Relaxed structures from a DFT study of the Frank partial of vacancy type in Si (Fd-3m)

They can include metastable forms and reference structures, such as a clean host or a free molecule. Learned potentials proposed many of the starting structures, and made any amorphous part.

The stacking fault alone (Si12), relaxed in r2SCAN:
{"group": "R-3m", "cell": {"a": 3.85, "c": 56.708}, "sites": [["Si", "6c", 0, 0, 0.1182], ["Si", "6c", 0, 0, 0.1597], ["Si", "6c", 0, 0, 0.2845], ["Si", "6c", 0, 0, 0.3263], ["Si", "6c", 0, 0, 0.3961], ["Si", "6c", 0, 0, 0.4376]]}

A clean dipole's atoms and cell (Si308), relaxed in r2SCAN:
308
Lattice="20.48 -20.3651 -2.1153 19.4359 20.3651 1.8401 0 0 7.6996" pbc="T T T"
Si 31.735 -7.13 -0.38
Si 33.877 -5.99 -0.292
Si 18.613 -8.089 -0.162
Si 20.847 -7.405 -0.16
Si 20.903 -5.069 -0.157
Si 14.257 -4.601 -0.169
Si 16.542 -4.122 -0.171
Si 33.87 -3.532 -0.21
Si 9.871 -3.351 -0.165
Si 36.185 -2.737 -0.229
Si 23.25 -2.037 -0.218
Si 16.617 -1.817 -0.188
Si 25.491 -1.319 -0.249
Si 18.844 -1.116 -0.189
Si 36.351 -0.321 -0.225
Si 18.341 -17.528 -0.13
Si 20.625 -16.807 -0.123
Si 20.713 -14.44 -0.132
Si 22.975 -13.697 -0.126
Si 16.29 -13.396 -0.133
Si 23.027 -11.333 -0.138
Si 16.324 -11.036 -0.139
Si 25.264 -10.526 -0.137
Si 18.584 -10.429 -0.147
Si 11.928 -9.858 -0.106
Si 25.308 -8.162 -0.145
Si 11.943 -7.501 -0.093
Si 27.51 -7.227 -0.139
Si 14.209 -6.945 -0.143
Si 7.535 -6.283 -0.072
Si 23.126 -4.359 -0.127
Si 7.6 -3.912 -0.059
Si 27.532 -4.867 -0.032
Si 3.169 -2.85 -0.003
Si 3.352 -0.462 0.038
Si 8.028 0.223 -0.028
Si 1.113 0.363 0.045
Si 8.165 2.705 0.229
Si 29.372 -3.359 0.442
Si 10.075 3.987 1.177
Si 12.125 2.973 1.414
Si 15.816 1.271 1.562
Si 13.746 4.728 1.644
Si 30.724 -6.666 1.675
Si 17.611 -4.942 1.749
Si 13.183 -3.705 1.743
Si 19.943 -1.932 1.706
Si 13.171 -1.355 1.703
Si 22.167 -1.226 1.699
Si 15.515 -0.994 1.704
Si 37.592 0.437 1.682
Si 28.89 0.61 1.718
Si 22.307 1.099 1.684
Si 24.518 1.801 1.679
Si 18.008 2.014 1.653
Si 33.414 4.001 1.724
Si 24.568 4.121 1.704
Si 18.056 4.337 1.682
Si 26.817 4.693 1.66
Si 20.248 5.073 1.712
Si 33.47 6.368 1.716
Si 26.826 7.034 1.705
Si 29.087 7.601 1.701
Si 29.097 9.954 1.73
Si 21.738 -17.614 1.811
Si 17.252 -16.674 1.79
Si 24.099 -14.486 1.8
Si 17.341 -14.294 1.79
Si 26.35 -13.668 1.807
Si 19.604 -13.629 1.788
Si 19.652 -11.274 1.78
Si 26.395 -11.281 1.786
Si 13.004 -10.749 1.807
Si 21.895 -10.566 1.779
Si 28.575 -10.277 1.8
Si 15.261 -10.162 1.789
Si 21.912 -8.224 1.764
Si 28.627 -7.903 1.79
Si 15.287 -7.813 1.778
Si 24.127 -7.481 1.764
Si 17.557 -7.264 1.769
Si 8.605 -7.171 1.847
Si 10.86 -6.563 1.818
Si 24.167 -5.161 1.821
Si 19.841 -4.259 1.761
Si 10.901 -4.179 1.819
Si 32.785 -2.824 1.808
Si 26.34 -2.062 1.795
Si 32.954 -0.242 1.774
Si 31.161 3.445 1.758
Si 13.572 7.037 1.818
Si 20.193 7.41 1.762
Si 15.725 8.085 1.799
Si 22.423 8.114 1.755
Si 15.728 10.45 1.832
Si 22.43 10.456 1.781
Si 11.257 10.792 1.812
Si 24.686 11.097 1.765
Si 17.956 11.296 1.811
Si 24.711 13.454 1.787
Si 17.974 13.662 1.839
Si 20.241 14.421 1.822
Si 26.347 -4.355 1.897
Si 4.299 -3.662 1.909
Si 6.594 -2.975 1.892
Si 6.854 -0.56 1.927
Si 4.584 0.3 1.947
Si 20.31 16.785 1.857
Si 4.62 2.703 2.007
Si 6.99 5.941 1.99
Si 9.123 7.118 2.002
Si 9.2 9.494 1.952
Si 30.775 -4.294 2.088
Si 28.594 -1.665 2.11
Si 6.864 3.504 2.05
Si 31.079 1.149 2.376
Si 12.597 1.78 3.415
Si 27.741 1.575 3.543
Si 14.888 2.006 3.525
Si 31.882 -7.385 3.557
Si 33.913 -6.046 3.627
Si 16.645 -1.809 3.6
Si 18.882 -1.115 3.624
Si 36.458 -0.347 3.625
Si 34.28 0.562 3.613
Si 25.498 1.013 3.634
Si 19.063 1.204 3.582
Si 21.273 1.915 3.613
Si 34.424 3.009 3.625
Si 27.848 3.887 3.597
Si 21.308 4.25 3.631
Si 14.931 4.281 3.587
Si 30.106 4.442 3.621
Si 23.52 4.945 3.637
Si 17.051 5.137 3.625
Si 30.138 6.77 3.642
Si 32.416 7.263 3.645
Si 18.322 -17.529 3.721
Si 20.599 -16.814 3.723
Si 20.698 -14.451 3.714
Si 22.956 -13.716 3.717
Si 16.294 -13.397 3.717
Si 22.998 -11.36 3.703
Si 16.328 -11.037 3.714
Si 25.226 -10.577 3.701
Si 18.588 -10.431 3.709
Si 11.927 -9.857 3.724
Si 25.218 -8.236 3.685
Si 18.621 -8.093 3.699
Si 11.944 -7.501 3.716
Si 20.856 -7.41 3.7
Si 27.379 -7.342 3.679
Si 14.209 -6.938 3.694
Si 20.886 -5.076 3.698
Si 14.259 -4.591 3.669
Si 23.095 -4.355 3.725
Si 16.547 -4.115 3.661
Si 33.899 -3.567 3.736
Si 36.21 -2.756 3.657
Si 23.113 -2.032 3.677
Si 25.289 -1.282 3.688
Si 12.156 -0.495 3.688
Si 10.025 4.055 3.694
Si 23.507 7.279 3.669
Si 16.902 7.444 3.713
Si 12.358 7.677 3.72
Si 25.763 7.88 3.653
Si 19.11 8.22 3.698
Si 12.412 10.063 3.714
Si 25.769 10.232 3.68
Si 19.102 10.559 3.729
Si 28.03 10.828 3.67
Si 14.552 11.188 3.747
Si 21.344 11.286 3.713
Si 21.374 13.64 3.738
Si 23.644 14.329 3.721
Si 7.538 -6.282 3.782
Si 27.519 -5.05 3.827
Si 7.599 -3.912 3.816
Si 9.866 -3.336 3.816
Si 3.167 -2.846 3.838
Si 14.545 13.604 3.762
Si 16.807 14.436 3.756
Si 16.846 16.818 3.808
Si 19.155 17.58 3.783
Si 19.343 19.967 3.789
Si 3.35 -0.456 3.86
Si 7.98 0.248 3.904
Si 1.098 0.365 3.877
Si 10.254 6.435 3.92
Si 8.016 2.743 3.986
Si 3.546 3.505 3.953
Si 29.83 -4.646 4.336
Si 9.957 -1.028 4.438
Si 28.736 -1.595 4.707
Si 31.092 1.185 4.838
Si 11.868 3.197 5.135
Si 30.508 -6.723 5.32
Si 28.883 0.643 5.347
Si 15.902 1.232 5.446
Si 26.539 -2.085 5.481
Si 13.331 -1.393 5.547
Si 15.635 -1.036 5.546
Si 33.018 -0.113 5.511
Si 18.064 2.012 5.515
Si 31.169 3.462 5.483
Si 18.091 4.333 5.541
Si 13.647 4.802 5.454
Si 21.722 -17.617 5.644
Si 17.237 -16.681 5.65
Si 24.078 -14.491 5.645
Si 17.338 -14.298 5.644
Si 19.606 -13.632 5.642
Si 19.661 -11.276 5.634
Si 26.352 -11.304 5.63
Si 21.907 -10.566 5.634
Si 28.509 -10.307 5.615
Si 15.252 -10.164 5.636
Si 21.935 -8.222 5.627
Si 28.526 -7.981 5.585
Si 15.272 -7.811 5.624
Si 24.156 -7.474 5.63
Si 17.542 -7.256 5.615
Si 24.174 -5.149 5.65
Si 17.598 -4.93 5.6
Si 19.83 -4.255 5.617
Si 13.201 -3.734 5.599
Si 32.72 -2.534 5.619
Si 19.886 -1.926 5.587
Si 22.105 -1.221 5.605
Si 37.595 0.438 5.564
Si 22.291 1.101 5.562
Si 24.507 1.81 5.58
Si 33.428 3.986 5.552
Si 24.557 4.128 5.573
Si 26.812 4.685 5.554
Si 20.273 5.074 5.562
Si 33.478 6.358 5.566
Si 26.825 7.028 5.585
Si 13.52 7.113 5.649
Si 20.204 7.411 5.61
Si 29.085 7.597 5.592
Si 15.703 8.106 5.637
Si 22.43 8.114 5.6
Si 29.096 9.952 5.599
Si 22.435 10.456 5.628
Si 24.689 11.099 5.61
Si 24.714 13.456 5.637
Si 26.321 -13.678 5.652
Si 12.989 -10.74 5.654
Si 8.609 -7.17 5.697
Si 10.892 -6.665 5.665
Si 26.36 -4.356 5.704
Si 10.943 -4.332 5.663
Si 6.557 -2.957 5.741
Si 15.711 10.469 5.666
Si 11.335 10.612 5.706
Si 17.946 11.304 5.655
Si 17.961 13.67 5.677
Si 20.233 14.425 5.665
Si 20.306 16.789 5.696
Si 4.278 -3.667 5.757
Si 6.713 -0.512 5.788
Si 4.496 0.323 5.807
Si 9.239 9.384 5.846
Si 30.317 -2.923 5.882
Si 4.699 2.718 5.89
Si 7.009 5.937 5.86
Si 9.191 6.961 5.929
Si 7.004 3.528 5.968
Si 9.965 -1.052 6.915
Si 12.486 1.847 7.115
Si 14.808 2.027 7.29
Si 12.188 -0.467 7.394
Si 27.92 1.414 7.402
Si 27.885 3.771 7.45
Si 14.89 4.301 7.372
Si 17.026 5.139 7.448
Si 34.119 0.599 7.512
Si 25.615 0.977 7.473
Si 19.06 1.2 7.455
Si 21.254 1.925 7.476
Si 34.388 3.021 7.502
Si 21.305 4.257 7.491
Si 30.144 4.282 7.473
Si 23.511 4.96 7.496
Si 30.162 6.662 7.493
Si 23.499 7.29 7.523
Si 32.413 7.259 7.489
Si 16.892 7.448 7.548
Si 25.749 7.903 7.502
Si 19.106 8.217 7.54
Si 25.762 10.246 7.53
Si 28.021 10.842 7.52
Si 12.374 7.633 7.641
Si 12.443 10.02 7.648
Si 19.095 10.557 7.572
Si 14.576 11.161 7.619
Si 21.34 11.282 7.559
Si 14.6 13.569 7.642
Si 21.363 13.636 7.584
Si 23.635 14.323 7.569
Si 16.838 14.434 7.623
Si 19.181 17.582 7.639
Si 16.886 16.817 7.672
Si 19.359 19.968 7.66
Si 3.512 3.505 7.778
Si 10.34 6.274 7.894

A clean dipole's atoms and cell (Si308), relaxed in r2SCAN:
308
Lattice="20.4497 -20.3933 -2.1085 19.3957 20.3933 1.9741 0 0 7.6996" pbc="T T T"
Si 31.682 -7.107 -0.268
Si 33.825 -5.973 -0.171
Si 14.248 -4.68 -0.172
Si 9.857 -3.391 -0.18
Si 25.437 -1.315 -0.153
Si 18.337 -17.553 -0.139
Si 20.622 -16.829 -0.134
Si 20.7 -14.461 -0.125
Si 22.959 -13.712 -0.111
Si 16.277 -13.428 -0.133
Si 23.001 -11.346 -0.107
Si 16.308 -11.069 -0.137
Si 25.231 -10.528 -0.091
Si 18.564 -10.45 -0.128
Si 11.909 -9.899 -0.11
Si 25.271 -8.162 -0.084
Si 18.588 -8.108 -0.133
Si 11.926 -7.547 -0.1
Si 20.817 -7.416 -0.116
Si 27.463 -7.208 -0.059
Si 14.197 -7.012 -0.141
Si 7.521 -6.311 -0.086
Si 20.865 -5.079 -0.101
Si 23.084 -4.36 -0.056
Si 16.516 -4.141 -0.134
Si 7.589 -3.939 -0.081
Si 33.818 -3.518 -0.091
Si 36.134 -2.728 -0.108
Si 23.2 -2.037 -0.133
Si 16.575 -1.831 -0.137
Si 18.797 -1.123 -0.115
Si 36.303 -0.314 -0.103
Si 3.185 -2.847 -0.022
Si 3.381 -0.455 0.015
Si 27.486 -4.85 0.054
Si 10.327 3.931 0.404
Si 29.323 -3.344 0.544
Si 13.145 -1.4 1.601
Si 15.687 1.27 1.603
Si 13.163 -3.751 1.7
Si 17.895 2.012 1.74
Si 21.743 -17.635 1.792
Si 17.25 -16.701 1.785
Si 24.083 -14.5 1.813
Si 17.33 -14.322 1.791
Si 19.592 -13.652 1.798
Si 26.326 -13.672 1.831
Si 19.633 -11.295 1.799
Si 26.361 -11.282 1.83
Si 12.986 -10.785 1.804
Si 21.871 -10.581 1.812
Si 15.246 -10.208 1.793
Si 21.882 -8.237 1.81
Si 15.272 -7.865 1.782
Si 24.092 -7.485 1.826
Si 17.533 -7.283 1.797
Si 8.588 -7.204 1.832
Si 10.844 -6.607 1.807
Si 30.675 -6.643 1.784
Si 17.582 -4.957 1.789
Si 19.807 -4.269 1.817
Si 10.885 -4.226 1.8
Si 19.896 -1.94 1.779
Si 22.116 -1.226 1.785
Si 15.471 -1.006 1.751
Si 37.545 0.442 1.805
Si 28.831 0.62 1.831
Si 22.254 1.1 1.791
Si 24.46 1.805 1.789
Si 33.361 4.002 1.85
Si 24.488 4.126 1.835
Si 26.742 4.696 1.787
Si 33.415 6.366 1.846
Si 26.763 7.034 1.832
Si 29.025 7.596 1.828
Si 28.527 -10.251 1.864
Si 28.581 -7.882 1.867
Si 24.125 -5.163 1.892
Si 4.309 -3.668 1.889
Si 6.604 -2.981 1.868
Si 32.734 -2.808 1.926
Si 26.287 -2.056 1.892
Si 6.881 -0.555 1.893
Si 32.902 -0.233 1.895
Si 4.619 0.31 1.924
Si 31.104 3.45 1.883
Si 17.939 4.335 1.882
Si 20.143 5.072 1.87
Si 20.132 7.413 1.899
Si 15.689 8.123 1.945
Si 22.361 8.116 1.885
Si 29.036 9.948 1.855
Si 22.375 10.461 1.906
Si 11.234 10.846 1.928
Si 24.63 11.101 1.889
Si 17.922 11.325 1.938
Si 24.659 13.46 1.907
Si 20.21 14.449 1.942
Si 26.301 -4.35 1.984
Si 4.727 2.718 1.992
Si 7.009 3.531 2.017
Si 13.564 4.775 1.989
Si 7.012 5.966 2.014
Si 13.536 7.099 1.981
Si 9.197 9.513 2.032
Si 15.697 10.489 1.961
Si 17.946 13.692 1.959
Si 20.287 16.815 1.974
Si 9.132 7.125 2.087
Si 30.725 -4.273 2.196
Si 28.54 -1.655 2.213
Si 11.666 3.367 2.377
Si 31.022 1.154 2.495
Si 14.239 -4.636 3.64
Si 12.149 -0.69 3.617
Si 14.855 1.993 3.627
Si 18.329 -17.553 3.715
Si 20.614 -16.837 3.719
Si 20.689 -14.472 3.724
Si 22.945 -13.733 3.736
Si 16.281 -13.432 3.718
Si 22.976 -11.375 3.737
Si 16.312 -11.076 3.719
Si 25.198 -10.582 3.75
Si 18.567 -10.453 3.728
Si 11.909 -9.894 3.72
Si 25.183 -8.24 3.747
Si 18.595 -8.113 3.727
Si 11.926 -7.54 3.709
Si 20.826 -7.422 3.744
Si 31.831 -7.357 3.67
Si 14.192 -6.981 3.683
Si 33.863 -6.028 3.749
Si 16.515 -4.125 3.696
Si 16.6 -1.813 3.657
Si 18.833 -1.119 3.694
Si 36.41 -0.339 3.748
Si 34.23 0.568 3.735
Si 25.439 1.02 3.745
Si 18.985 1.204 3.661
Si 27.682 1.581 3.659
Si 21.196 1.917 3.709
Si 27.78 3.892 3.722
Si 30.042 4.442 3.746
Si 27.341 -7.339 3.765
Si 7.521 -6.316 3.766
Si 20.85 -5.086 3.755
Si 23.055 -4.357 3.797
Si 7.584 -3.948 3.793
Si 9.849 -3.4 3.797
Si 3.181 -2.844 3.816
Si 36.16 -2.747 3.779
Si 23.062 -2.032 3.761
Si 25.235 -1.275 3.783
Si 3.372 -0.451 3.832
Si 12.625 1.538 3.804
Si 34.377 3.013 3.752
Si 21.213 4.252 3.782
Si 23.432 4.946 3.772
Si 16.901 5.127 3.835
Si 30.079 6.768 3.769
Si 23.443 7.28 3.799
Si 32.358 7.257 3.774
Si 25.7 7.879 3.779
Si 19.054 8.225 3.834
Si 12.389 10.127 3.837
Si 25.709 10.232 3.805
Si 27.97 10.823 3.794
Si 21.296 11.298 3.838
Si 23.602 14.346 3.84
Si 27.473 -5.044 3.916
Si 33.848 -3.552 3.854
Si 8.022 0.247 3.869
Si 1.122 0.371 3.855
Si 3.584 3.517 3.915
Si 14.757 4.269 3.897
Si 16.845 7.449 3.861
Si 12.34 7.75 3.871
Si 19.054 10.57 3.856
Si 14.529 11.236 3.873
Si 14.522 13.649 3.879
Si 21.334 13.657 3.858
Si 16.784 14.472 3.875
Si 16.824 16.854 3.923
Si 19.133 17.613 3.898
Si 19.326 20 3.903
Si 8.178 2.768 3.955
Si 10.273 6.455 4.008
Si 10.283 4.052 4.13
Si 29.777 -4.628 4.44
Si 9.946 -1.1 4.401
Si 28.683 -1.584 4.81
Si 31.036 1.19 4.958
Si 30.457 -6.7 5.43
Si 13.313 -1.524 5.508
Si 28.826 0.651 5.461
Si 15.89 1.244 5.548
Si 21.744 -17.638 5.643
Si 17.231 -16.709 5.641
Si 17.327 -14.328 5.644
Si 19.592 -13.655 5.65
Si 15.235 -10.201 5.636
Si 15.254 -7.851 5.62
Si 17.516 -7.275 5.641
Si 17.566 -4.946 5.636
Si 13.198 -3.842 5.593
Si 26.485 -2.076 5.575
Si 15.592 -1.034 5.602
Si 32.966 -0.104 5.632
Si 18.04 2.012 5.624
Si 31.11 3.465 5.607
Si 24.071 -14.508 5.664
Si 26.307 -13.687 5.683
Si 19.64 -11.297 5.653
Si 26.325 -11.31 5.679
Si 12.972 -10.775 5.65
Si 21.882 -10.58 5.666
Si 28.473 -10.302 5.702
Si 21.904 -8.234 5.671
Si 28.484 -7.974 5.677
Si 24.12 -7.476 5.69
Si 8.589 -7.205 5.684
Si 10.872 -6.711 5.659
Si 24.132 -5.15 5.721
Si 10.927 -4.382 5.653
Si 19.793 -4.263 5.671
Si 4.283 -3.675 5.737
Si 6.562 -2.968 5.715
Si 32.669 -2.523 5.735
Si 19.837 -1.931 5.658
Si 22.053 -1.221 5.69
Si 6.729 -0.515 5.744
Si 37.55 0.444 5.688
Si 22.216 1.104 5.663
Si 24.435 1.813 5.687
Si 33.372 3.986 5.677
Si 24.477 4.131 5.704
Si 17.97 4.333 5.739
Si 26.737 4.687 5.681
Si 20.163 5.078 5.72
Si 33.423 6.356 5.695
Si 26.762 7.029 5.711
Si 20.142 7.415 5.748
Si 29.024 7.594 5.718
Si 22.369 8.117 5.73
Si 29.036 9.948 5.724
Si 24.631 11.101 5.734
Si 26.313 -4.347 5.789
Si 4.518 0.329 5.776
Si 4.723 2.728 5.845
Si 13.527 4.904 5.81
Si 13.511 7.213 5.807
Si 15.687 8.163 5.785
Si 15.688 10.52 5.796
Si 22.379 10.46 5.754
Si 11.313 10.674 5.821
Si 17.918 11.34 5.782
Si 24.659 13.458 5.757
Si 17.935 13.705 5.797
Si 20.204 14.454 5.784
Si 20.281 16.82 5.812
Si 7.016 3.544 5.877
Si 7.016 5.967 5.872
Si 9.213 9.46 5.905
Si 30.265 -2.908 5.987
Si 9.166 7.058 5.963
Si 11.5 3.662 6.127
Si 12.554 1.616 6.274
Si 9.938 -1.101 6.872
Si 12.145 -0.491 7.273
Si 14.652 2.035 7.324
Si 27.858 1.42 7.515
Si 8.041 0.229 7.619
Si 34.069 0.605 7.633
Si 25.551 0.982 7.579
Si 19.006 1.197 7.569
Si 21.194 1.926 7.591
Si 34.338 3.025 7.627
Si 27.817 3.776 7.574
Si 21.209 4.26 7.641
Si 30.081 4.282 7.597
Si 23.422 4.961 7.63
Si 30.103 6.66 7.62
Si 32.356 7.254 7.618
Si 25.686 7.902 7.629
Si 27.96 10.836 7.645
Si 1.142 0.369 7.727
Si 14.712 4.29 7.697
Si 16.878 5.12 7.666
Si 23.435 7.292 7.653
Si 16.832 7.447 7.699
Si 19.046 8.219 7.678
Si 25.702 10.245 7.654
Si 19.047 10.566 7.701
Si 14.552 11.209 7.745
Si 21.291 11.292 7.685
Si 21.322 13.651 7.705
Si 23.591 14.339 7.688
Si 16.815 14.471 7.742
Si 8.19 2.738 7.8
Si 3.579 3.513 7.769
Si 12.356 7.706 7.783
Si 12.42 10.084 7.77
Si 14.576 13.614 7.76
Si 16.866 16.854 7.789
Si 19.161 17.616 7.755
Si 19.345 20.003 7.776
Si 10.302 6.383 7.928
